Relaxed structures: I4/mcm Ta5Ge3(110) on P63/mmc Mg(10-11)

4 cells of Ta5Ge3(110) on 8 of Mg(10-11), with [1-1-1] along [01-1-1]; the film is strained by +1.5% and −0.3% in the plane and −0.2% along its normal. The learned potential PET-MAD placed the film on the substrate, for up to three pairs of terminations. DFT then relaxed up to 6 Å on each side of the interface, with the rest of the substrate held and the rest of the film rigid, and the same atoms of each slab alone.

The interface (48 Ge, 80 Mg and 80 Ta atoms), relaxed in r2SCAN+rVV10:
208
Lattice="-4.7126 5.9012 0 -15.7088 -11.8023 0 0 0 38.4" pbc="T T F"
Mg -15.705 -10.304 6.652
Mg -17.276 -4.403 6.652
Mg -14.134 -4.403 6.652
Mg -10.992 -4.403 6.652
Mg -7.851 -4.403 6.652
Mg -9.421 1.499 6.652
Mg -6.28 1.499 6.652
Mg -3.138 1.499 6.652
Mg -18.847 -7.115 6.997
Mg -15.705 -7.115 6.997
Mg -12.563 -7.115 6.997
Mg -14.134 -1.214 6.997
Mg -10.992 -1.214 6.997
Mg -7.851 -1.214 6.997
Mg -4.709 -1.214 6.997
Mg -6.28 4.687 6.997
Mg -17.276 -8.97 9.034
Mg -14.134 -8.97 9.034
Mg -15.705 -3.069 9.034
Mg -12.563 -3.069 9.034
Mg -9.421 -3.069 9.034
Mg -6.28 -3.069 9.034
Mg -7.851 2.832 9.034
Mg -4.709 2.832 9.034
Mg -15.708 -11.716 9.455
Mg -17.279 -5.814 9.455
Mg -14.137 -5.814 9.455
Mg -10.995 -5.814 9.455
Mg -7.853 -5.814 9.455
Mg -9.424 0.087 9.455
Mg -6.282 0.087 9.455
Mg -3.141 0.087 9.455
Mg -18.851 -7.667 11.462
Mg -15.709 -7.667 11.462
Mg -12.567 -7.667 11.462
Mg -14.138 -1.766 11.462
Mg -10.996 -1.766 11.462
Mg -7.854 -1.765 11.462
Mg -4.713 -1.766 11.462
Mg -6.284 4.136 11.462
Mg -14.138 -10.408 11.864
Mg -15.709 -4.507 11.864
Mg -12.567 -4.507 11.864
Mg -9.425 -4.507 11.864
Mg -6.284 -4.507 11.864
Mg -7.854 1.394 11.864
Mg -4.713 1.394 11.864
Mg -1.571 1.394 11.864
Mg -3.08 -0.511 13.687
Mg -6.349 -0.497 13.808
Mg -12.57 -0.367 13.805
Mg -17.369 -6.182 13.972
Mg -9.417 -0.449 14
Mg -4.753 5.398 13.978
Mg -10.974 -6.271 14.06
Mg -15.613 -9.233 14.172
Mg -12.548 -8.993 14.184
Mg -14.185 -6.364 14.199
Mg -14.214 -3.202 14.232
Mg -6.266 2.673 14.216
Mg -4.64 -3.182 14.269
Mg -3.063 2.878 14.32
Mg -11.001 -3.172 14.425
Mg -7.924 -3.181 14.406
Mg -4.569 0.692 15.784
Mg -12.754 -1.69 16.343
Mg -11.002 0.977 16.256
Mg -1.599 1.072 16.287
Mg -16.556 -7.716 16.424
Mg -12.81 -4.819 16.526
Mg -15.871 -4.72 16.459
Mg -6.103 -1.764 16.6
Mg -2.991 -1.747 16.574
Mg -7.361 1.041 16.688
Mg -11.726 -7.57 16.834
Mg -13.931 -9.567 16.938
Mg -19.362 -6.355 16.947
Mg -9.724 -4.99 16.959
Mg -9.215 -1.639 17.004
Mg -5.113 3.122 17.143
Ge -17.26 -9.197 18.748
Ta -14.642 -7.389 18.694
Ta -11.763 -3.193 18.745
Ge -11.803 -0.324 18.735
Ta -4.005 0.908 18.672
Ta -9.396 1.183 18.738
Ta -17.081 -6.095 18.783
Ge -14.431 -4.615 18.783
Ta -7.132 -3.354 18.751
Ge -4.472 -1.908 18.81
Ta -14.228 -1.831 18.773
Ta -1.542 -0.39 18.763
Ta -12.199 -6.022 19.493
Ta -16.714 -3.271 19.454
Ta -6.633 -0.427 19.459
Ta -6.901 2.646 19.529
Ta -15.002 -10.435 19.645
Ta -3.746 3.908 19.663
Ta -9.269 -4.96 19.815
Ta -9.608 -1.552 19.837
Ge -13.883 -8.207 21.094
Ta -16.567 -8.084 21.145
Ge -10.463 -7.206 21.146
Ta -15.219 -5.832 21.107
Ta -3.61 -0.722 21.107
Ge -8.406 0.673 21.122
Ta -2.231 1.51 21.149
Ge -4.933 1.666 21.059
Ge -17.968 -5.798 21.181
Ge -11.113 -3.713 21.198
Ta -13.814 -3.635 21.187
Ta -5.04 -2.901 21.193
Ge -7.738 -2.795 21.199
Ta -12.468 -1.407 21.2
Ta -11.114 0.785 21.188
Ge -5.597 5.067 21.185
Ta -12.391 -6.042 22.543
Ta -16.67 -3.442 22.538
Ta -6.458 -0.482 22.527
Ta -6.897 2.771 22.529
Ta -15.132 -10.443 22.558
Ta -9.2 -4.94 22.611
Ta -9.656 -1.589 22.612
Ta -3.685 3.885 22.559
Ge -17.268 -9.176 23.519
Ge -14.548 -4.77 23.509
Ge -4.297 -1.767 23.505
Ge -11.781 -0.315 23.547
Ta -14.646 -7.686 23.618
Ta -17.142 -6.213 23.647
Ta -14.421 -1.831 23.642
Ta -1.692 -0.331 23.639
Ta -4.198 1.136 23.607
Ta -9.141 1.193 23.636
Ta -11.919 -3.296 23.672
Ta -6.932 -3.24 23.67
Ge -13.547 -9.91 24.692
Ge -12.172 -7.697 24.688
Ge -19.634 -6.221 24.688
Ge -10.799 -5.484 24.692
Ge -9.423 -3.271 24.688
Ge -8.05 -1.058 24.692
Ge -6.674 1.155 24.688
Ge -5.3 3.368 24.692
Ta -8.298 -5.476 25.748
Ta -15.759 -4.001 25.748
Ta -5.549 -1.05 25.748
Ta -2.8 3.375 25.748
Ta -16.047 -9.917 25.752
Ta -13.298 -5.492 25.752
Ta -10.549 -1.066 25.752
Ta -7.8 3.36 25.752
Ge -15.901 -6.964 25.875
Ge -5.691 -4.013 25.875
Ge -13.152 -2.538 25.875
Ge -2.942 0.413 25.875
Ta -13.763 -8.253 26.797
Ta -10.578 -7.145 26.797
Ta -18.04 -5.67 26.797
Ta -11.014 -3.827 26.797
Ta -7.829 -2.719 26.797
Ta -8.265 0.599 26.797
Ta -5.08 1.707 26.797
Ta -5.516 5.025 26.797
Ge -15.246 -10.411 28.248
Ta -16.594 -8.059 28.247
Ge -12.497 -5.985 28.248
Ta -15.21 -5.863 28.245
Ge -9.102 -4.993 28.247
Ta -13.845 -3.633 28.247
Ge -16.563 -3.517 28.247
Ta -4.999 -2.913 28.245
Ge -9.748 -1.559 28.248
Ta -12.461 -1.437 28.245
Ta -3.634 -0.683 28.247
Ge -6.353 -0.567 28.247
Ta -11.096 0.793 28.247
Ta -2.25 1.513 28.245
Ge -6.998 2.867 28.248
Ge -3.604 3.859 28.247
Ta -13.781 -8.242 29.645
Ta -10.556 -7.157 29.64
Ta -18.018 -5.682 29.64
Ta -11.032 -3.816 29.645
Ta -7.807 -2.731 29.64
Ta -8.283 0.61 29.645
Ta -5.058 1.695 29.64
Ta -5.534 5.036 29.645
Ta -16.031 -9.922 30.713
Ge -15.896 -6.957 30.688
Ta -13.282 -5.496 30.713
Ta -8.309 -5.48 30.713
Ta -15.771 -4.004 30.713
Ge -5.685 -4.007 30.688
Ge -13.147 -2.531 30.688
Ta -10.533 -1.071 30.713
Ta -5.56 -1.054 30.713
Ge -2.936 0.419 30.688
Ta -7.784 3.355 30.713
Ta -2.811 3.372 30.713
Ge -13.541 -9.912 31.81
Ge -12.164 -7.699 31.817
Ge -19.626 -6.223 31.817
Ge -10.792 -5.486 31.81
Ge -9.415 -3.273 31.817
Ge -8.043 -1.06 31.81
Ge -6.666 1.153 31.817
Ge -5.294 3.366 31.81

The strained slab of I4/mcm Ta5Ge3(110) alone (48 Ge and 80 Ta atoms), relaxed in r2SCAN+rVV10:
128
Lattice="-4.7126 5.9012 0 -15.7088 -11.8023 0 0 0 26.88" pbc="T T F"
Ge -17.277 -9.161 6.845
Ge -14.528 -4.735 6.845
Ge -4.318 -1.785 6.845
Ge -11.779 -0.309 6.845
Ta -14.707 -7.697 6.984
Ta -17.099 -6.199 6.984
Ta -11.958 -3.271 6.984
Ta -6.889 -3.249 6.984
Ta -14.35 -1.773 6.984
Ta -1.748 -0.321 6.984
Ta -9.209 1.154 6.984
Ta -4.139 1.177 6.984
Ta -15.143 -10.533 7.908
Ta -12.394 -6.107 7.908
Ta -9.201 -4.84 7.909
Ta -16.662 -3.364 7.909
Ta -9.645 -1.681 7.908
Ta -6.452 -0.414 7.909
Ta -6.896 2.745 7.908
Ta -3.703 4.012 7.909
Ta -16.603 -8.056 9.346
Ta -15.203 -5.841 9.346
Ta -13.854 -3.63 9.346
Ta -4.992 -2.891 9.346
Ta -12.454 -1.416 9.346
Ta -3.643 -0.679 9.346
Ta -11.105 0.796 9.346
Ta -2.243 1.535 9.346
Ge -13.903 -8.201 9.367
Ge -10.441 -7.171 9.368
Ge -17.902 -5.696 9.368
Ge -11.154 -3.775 9.367
Ge -7.692 -2.746 9.368
Ge -8.405 0.651 9.367
Ge -4.943 1.68 9.368
Ge -5.656 5.077 9.367
Ta -15.154 -10.47 10.773
Ta -12.405 -6.044 10.773
Ta -9.19 -4.902 10.773
Ta -16.652 -3.427 10.773
Ta -9.656 -1.618 10.773
Ta -6.441 -0.477 10.773
Ta -6.907 2.808 10.773
Ta -3.692 3.949 10.773
Ge -17.277 -9.162 11.718
Ge -14.528 -4.736 11.718
Ge -4.318 -1.785 11.718
Ge -11.779 -0.31 11.718
Ta -14.652 -7.684 11.856
Ta -17.154 -6.212 11.857
Ta -11.903 -3.258 11.856
Ta -6.944 -3.261 11.857
Ta -14.405 -1.786 11.857
Ta -1.692 -0.308 11.856
Ta -9.154 1.168 11.856
Ta -4.195 1.164 11.857
Ge -13.548 -9.898 12.903
Ge -12.173 -7.685 12.899
Ge -19.634 -6.21 12.899
Ge -10.799 -5.473 12.903
Ge -9.424 -3.259 12.899
Ge -8.05 -1.047 12.903
Ge -6.675 1.167 12.899
Ge -5.301 3.379 12.903
Ta -16.048 -9.906 13.963
Ta -13.299 -5.48 13.963
Ta -8.299 -5.465 13.959
Ta -15.76 -3.989 13.959
Ta -10.55 -1.054 13.963
Ta -5.55 -1.039 13.959
Ta -7.801 3.372 13.963
Ta -2.801 3.387 13.959
Ge -15.902 -6.952 14.086
Ge -5.691 -4.002 14.086
Ge -13.153 -2.526 14.086
Ge -2.943 0.424 14.086
Ta -13.764 -8.241 15.008
Ta -10.579 -7.133 15.008
Ta -18.04 -5.658 15.008
Ta -11.015 -3.815 15.008
Ta -7.83 -2.708 15.008
Ta -8.266 0.611 15.008
Ta -5.081 1.718 15.008
Ta -5.517 5.037 15.008
Ge -15.246 -10.399 16.459
Ta -16.595 -8.047 16.458
Ge -12.498 -5.973 16.459
Ta -15.211 -5.852 16.456
Ge -9.103 -4.981 16.458
Ta -13.846 -3.622 16.458
Ge -16.564 -3.506 16.458
Ta -5 -2.901 16.456
Ge -9.748 -1.547 16.459
Ta -12.462 -1.426 16.456
Ta -3.635 -0.671 16.458
Ge -6.354 -0.555 16.458
Ta -11.097 0.804 16.458
Ta -2.251 1.525 16.456
Ge -6.999 2.879 16.459
Ge -3.605 3.871 16.458
Ta -13.782 -8.23 17.855
Ta -10.557 -7.145 17.851
Ta -18.019 -5.67 17.851
Ta -11.033 -3.804 17.855
Ta -7.808 -2.719 17.851
Ta -8.284 0.622 17.855
Ta -5.059 1.706 17.851
Ta -5.535 5.047 17.855
Ta -16.032 -9.911 18.924
Ge -15.897 -6.946 18.899
Ta -13.283 -5.485 18.924
Ta -8.31 -5.468 18.924
Ta -15.771 -3.993 18.924
Ge -5.686 -3.995 18.899
Ge -13.148 -2.52 18.899
Ta -10.534 -1.059 18.924
Ta -5.561 -1.042 18.924
Ge -2.937 0.431 18.899
Ta -7.785 3.367 18.924
Ta -2.812 3.384 18.924
Ge -13.542 -9.9 20.021
Ge -12.165 -7.687 20.028
Ge -19.627 -6.212 20.028
Ge -10.793 -5.474 20.021
Ge -9.416 -3.261 20.028
Ge -8.044 -1.048 20.021
Ge -6.667 1.165 20.028
Ge -5.295 3.378 20.021

The interface (48 Ge, 80 Mg and 80 Ta atoms), relaxed in r2SCAN+rVV10:
208
Lattice="-4.7126 5.9012 0 -15.7088 -11.8023 0 0 0 38.4" pbc="T T F"
Mg -15.705 -10.304 6.543
Mg -17.276 -4.403 6.543
Mg -14.134 -4.403 6.543
Mg -10.992 -4.403 6.543
Mg -7.851 -4.403 6.543
Mg -9.421 1.499 6.543
Mg -6.28 1.499 6.543
Mg -3.138 1.499 6.543
Mg -18.847 -7.115 6.889
Mg -15.705 -7.115 6.889
Mg -12.563 -7.115 6.889
Mg -14.134 -1.214 6.889
Mg -10.992 -1.214 6.889
Mg -7.851 -1.214 6.889
Mg -4.709 -1.214 6.889
Mg -6.28 4.687 6.889
Mg -17.276 -8.97 8.926
Mg -14.134 -8.97 8.926
Mg -15.705 -3.069 8.926
Mg -12.563 -3.069 8.926
Mg -9.421 -3.069 8.926
Mg -6.28 -3.069 8.926
Mg -7.851 2.832 8.926
Mg -4.709 2.832 8.926
Mg -15.708 -11.716 9.347
Mg -17.279 -5.814 9.347
Mg -14.137 -5.814 9.347
Mg -10.995 -5.814 9.347
Mg -7.853 -5.814 9.347
Mg -9.424 0.087 9.347
Mg -6.282 0.087 9.347
Mg -3.141 0.087 9.347
Mg -18.851 -7.667 11.354
Mg -15.709 -7.667 11.354
Mg -12.567 -7.667 11.354
Mg -14.138 -1.766 11.354
Mg -10.996 -1.766 11.354
Mg -7.854 -1.765 11.354
Mg -4.713 -1.766 11.354
Mg -6.284 4.136 11.354
Mg -14.138 -10.408 11.756
Mg -15.709 -4.507 11.756
Mg -12.567 -4.507 11.756
Mg -9.425 -4.507 11.756
Mg -6.284 -4.507 11.756
Mg -7.854 1.394 11.756
Mg -4.713 1.394 11.756
Mg -1.571 1.394 11.756
Mg -3.083 -0.518 13.62
Mg -4.69 5.464 13.606
Mg -6.326 -0.526 13.682
Mg -17.238 -6.252 13.942
Mg -11.034 -6.287 13.855
Mg -12.548 -0.534 13.905
Mg -9.427 -0.365 13.901
Mg -12.74 -9.009 14.021
Mg -15.764 -9.004 14.082
Mg -11.104 -3.243 14.131
Mg -3.127 2.76 14.148
Mg -7.864 -3.223 14.154
Mg -6.152 2.665 14.161
Mg -14.308 -3.236 14.276
Mg -4.639 -3.139 14.439
Mg -14.21 -6.356 14.979
Mg -1.572 0.77 15.867
Mg -4.585 -0.342 16.039
Mg -19.32 -6.598 16.297
Mg -9.183 -5.033 16.264
Mg -7.401 0.851 16.257
Mg -11.669 -7.569 16.433
Mg -16.763 -4.528 16.532
Mg -9.93 -1.837 16.469
Mg -12.085 -4.743 16.733
Mg -14.763 -9.449 16.834
Mg -6.959 -2.101 16.822
Mg -6.773 3.96 16.877
Mg -4.21 2.265 16.976
Mg -16.285 -7.21 17.247
Mg -13.608 -2.496 17.215
Mg -10.375 1.278 17.157
Ge -14.603 -5.119 17.836
Ge -4.493 -2.204 17.922
Ge -11.976 -0.625 17.942
Ge -17.443 -9.514 17.989
Ta -13.566 -7.36 18.917
Ta -0.608 0.027 18.878
Ta -5.64 0.097 18.889
Ta -18.591 -7.318 19.021
Ge -10.951 -5.897 18.98
Ta -8.351 -4.273 18.963
Ta -15.844 -2.92 19.009
Ta -10.874 -2.924 18.959
Ge -8.284 -1.354 19.027
Ta -8.071 1.539 19.039
Ge -18.384 -4.424 19.058
Ge -5.518 3.01 19.123
Ta -15.792 -8.839 19.909
Ta -16.263 -5.774 19.913
Ta -13.087 -4.423 19.865
Ta -6.122 -2.809 19.901
Ta -2.887 -1.431 19.912
Ta -3.386 1.57 19.938
Ta -13.561 -1.329 19.961
Ta -10.364 0.017 19.96
Ta -13.031 -9.155 21.421
Ge -17.773 -7.841 21.421
Ta -11.637 -6.955 21.411
Ge -14.319 -6.787 21.386
Ta -19.093 -5.483 21.423
Ge -7.617 -4.884 21.407
Ta -10.309 -4.724 21.397
Ge -15.026 -3.415 21.418
Ta -8.908 -2.519 21.416
Ge -11.6 -2.358 21.41
Ge -4.885 -0.463 21.376
Ta -7.566 -0.291 21.421
Ge -1.36 0.583 21.371
Ta -6.168 1.903 21.449
Ge -8.883 2.076 21.429
Ta -4.786 4.119 21.436
Ta -15.837 -8.969 22.837
Ta -16.296 -5.668 22.83
Ta -13.09 -4.538 22.835
Ta -6.109 -2.704 22.839
Ta -2.89 -1.566 22.825
Ta -13.559 -1.23 22.837
Ta -10.355 -0.112 22.84
Ta -3.347 1.7 22.827
Ge -13.723 -10.264 23.775
Ge -10.974 -5.838 23.775
Ge -8.225 -1.412 23.775
Ge -5.476 3.013 23.775
Ta -18.577 -7.319 23.898
Ta -13.575 -7.303 23.901
Ta -8.366 -4.369 23.898
Ta -15.828 -2.894 23.898
Ta -10.826 -2.877 23.901
Ta -5.617 0.057 23.898
Ta -0.616 0.073 23.901
Ta -8.077 1.549 23.901
Ge -17.453 -9.524 24.96
Ge -16.077 -7.311 24.957
Ge -14.704 -5.099 24.96
Ge -5.867 -4.36 24.957
Ge -13.328 -2.885 24.957
Ge -4.493 -2.148 24.96
Ge -11.955 -0.673 24.96
Ge -3.118 0.065 24.957
Ta -14.952 -9.517 26.017
Ta -9.742 -6.581 26.02
Ta -17.203 -5.106 26.02
Ta -12.203 -5.091 26.017
Ta -6.993 -2.155 26.02
Ta -9.454 -0.665 26.017
Ta -4.243 2.271 26.02
Ta -6.705 3.761 26.017
Ge -12.345 -8.054 26.143
Ge -19.807 -6.579 26.143
Ge -9.596 -3.628 26.143
Ge -6.847 0.798 26.143
Ta -17.68 -7.869 27.077
Ta -14.473 -6.758 27.077
Ta -7.47 -4.919 27.077
Ta -14.931 -3.444 27.077
Ta -11.723 -2.332 27.077
Ta -4.721 -0.493 27.077
Ta -1.513 0.618 27.077
Ta -8.975 2.094 27.077
Ta -13.031 -9.154 28.534
Ge -15.745 -9.006 28.488
Ta -11.661 -6.945 28.53
Ge -16.413 -5.626 28.491
Ta -19.123 -5.47 28.53
Ta -10.282 -4.728 28.534
Ge -12.996 -4.58 28.488
Ge -6.203 -2.676 28.491
Ta -8.912 -2.519 28.53
Ge -2.785 -1.629 28.488
Ge -13.664 -1.2 28.491
Ta -7.533 -0.303 28.534
Ge -10.247 -0.154 28.488
Ge -3.454 1.75 28.491
Ta -6.163 1.907 28.53
Ta -4.784 4.123 28.534
Ta -17.717 -7.966 29.942
Ta -14.431 -6.662 29.939
Ta -7.506 -5.016 29.942
Ta -14.968 -3.54 29.942
Ta -11.681 -2.236 29.939
Ta -4.757 -0.59 29.942
Ta -1.471 0.715 29.939
Ta -8.932 2.19 29.939
Ta -14.953 -9.52 30.918
Ta -9.737 -6.588 30.922
Ta -17.199 -5.112 30.922
Ta -12.204 -5.094 30.918
Ta -6.988 -2.162 30.922
Ta -9.455 -0.668 30.918
Ta -4.239 2.264 30.922
Ta -6.706 3.758 30.918
Ge -12.338 -8.043 30.974
Ge -19.8 -6.568 30.974
Ge -9.589 -3.617 30.974
Ge -6.84 0.809 30.974
Ge -16.074 -7.313 31.927
Ge -5.864 -4.362 31.927
Ge -13.325 -2.887 31.927
Ge -3.114 0.064 31.927

The strained slab of I4/mcm Ta5Ge3(110) alone (48 Ge and 80 Ta atoms), relaxed in r2SCAN+rVV10:
128
Lattice="-4.7126 5.9012 0 -15.7088 -11.8023 0 0 0 28" pbc="T T F"
Ge -17.444 -9.528 7.007
Ge -14.695 -5.102 7.007
Ge -4.484 -2.152 7.007
Ge -11.946 -0.677 7.007
Ge -13.713 -10.265 7.967
Ta -18.547 -7.347 8.029
Ta -13.593 -7.284 8.03
Ge -10.964 -5.84 7.967
Ta -8.336 -4.396 8.029
Ta -15.798 -2.921 8.029
Ta -10.844 -2.858 8.03
Ge -8.215 -1.414 7.967
Ta -5.587 0.029 8.029
Ta -0.634 0.092 8.03
Ta -8.095 1.568 8.03
Ge -5.466 3.012 7.967
Ta -15.807 -8.848 9.003
Ta -16.332 -5.783 9.003
Ta -13.059 -4.422 9.003
Ta -6.122 -2.832 9.003
Ta -2.848 -1.472 9.003
Ta -13.583 -1.357 9.003
Ta -10.31 0.004 9.003
Ta -3.373 1.594 9.003
Ta -13.048 -9.149 10.443
Ta -11.632 -6.957 10.441
Ta -19.093 -5.482 10.441
Ta -10.299 -4.723 10.443
Ta -8.883 -2.531 10.441
Ta -7.55 -0.297 10.443
Ta -6.134 1.895 10.441
Ta -4.801 4.129 10.443
Ge -17.814 -7.861 10.452
Ge -14.327 -6.77 10.454
Ge -7.604 -4.91 10.452
Ge -15.065 -3.435 10.452
Ge -11.578 -2.344 10.454
Ge -4.855 -0.485 10.452
Ge -1.367 0.607 10.454
Ge -8.829 2.082 10.454
Ta -15.841 -8.957 11.884
Ta -16.301 -5.672 11.884
Ta -13.092 -4.531 11.884
Ta -6.09 -2.722 11.884
Ta -2.881 -1.581 11.884
Ta -13.552 -1.246 11.884
Ta -10.343 -0.106 11.884
Ta -3.341 1.704 11.884
Ge -13.716 -10.268 12.816
Ge -10.967 -5.842 12.816
Ge -8.218 -1.416 12.816
Ge -5.469 3.01 12.816
Ta -18.57 -7.323 12.939
Ta -13.569 -7.306 12.942
Ta -8.36 -4.372 12.939
Ta -15.821 -2.897 12.939
Ta -10.82 -2.881 12.942
Ta -5.611 0.054 12.939
Ta -0.609 0.07 12.942
Ta -8.071 1.545 12.942
Ge -17.447 -9.528 14.001
Ge -16.071 -7.314 13.998
Ge -14.697 -5.102 14.001
Ge -5.86 -4.364 13.998
Ge -13.322 -2.888 13.998
Ge -4.487 -2.151 14.001
Ge -11.948 -0.676 14.001
Ge -3.111 0.062 13.998
Ta -14.946 -9.52 15.058
Ta -9.735 -6.585 15.062
Ta -17.197 -5.109 15.062
Ta -12.197 -5.094 15.058
Ta -6.986 -2.159 15.062
Ta -9.448 -0.668 15.058
Ta -4.237 2.267 15.062
Ta -6.699 3.758 15.058
Ge -12.339 -8.057 15.184
Ge -19.8 -6.582 15.184
Ge -9.59 -3.631 15.184
Ge -6.841 0.795 15.184
Ta -17.674 -7.873 16.119
Ta -14.466 -6.762 16.118
Ta -7.463 -4.922 16.119
Ta -14.925 -3.447 16.119
Ta -11.717 -2.336 16.118
Ta -4.714 -0.496 16.119
Ta -1.506 0.615 16.118
Ta -8.968 2.09 16.118
Ge -15.738 -9.009 17.529
Ge -16.407 -5.63 17.532
Ge -12.989 -4.583 17.529
Ge -6.196 -2.679 17.532
Ge -2.779 -1.633 17.529
Ge -13.658 -1.204 17.532
Ge -10.24 -0.157 17.529
Ge -3.447 1.747 17.532
Ta -13.025 -9.158 17.575
Ta -11.655 -6.948 17.571
Ta -19.116 -5.473 17.571
Ta -10.276 -4.732 17.575
Ta -8.905 -2.522 17.571
Ta -7.527 -0.306 17.575
Ta -6.156 1.904 17.571
Ta -4.778 4.12 17.575
Ta -17.711 -7.969 18.983
Ta -14.424 -6.665 18.981
Ta -7.5 -5.019 18.983
Ta -14.962 -3.544 18.983
Ta -11.675 -2.239 18.981
Ta -4.751 -0.593 18.983
Ta -1.464 0.711 18.981
Ta -8.926 2.187 18.981
Ta -14.946 -9.523 19.96
Ge -12.332 -8.046 20.015
Ge -19.793 -6.571 20.015
Ta -9.731 -6.591 19.963
Ta -17.192 -5.115 19.963
Ta -12.197 -5.098 19.96
Ge -9.582 -3.62 20.015
Ta -6.982 -2.165 19.963
Ta -9.448 -0.672 19.96
Ge -6.833 0.805 20.015
Ta -4.232 2.261 19.963
Ta -6.699 3.754 19.96
Ge -16.068 -7.316 20.969
Ge -5.857 -4.365 20.969
Ge -13.319 -2.89 20.969
Ge -3.108 0.061 20.969
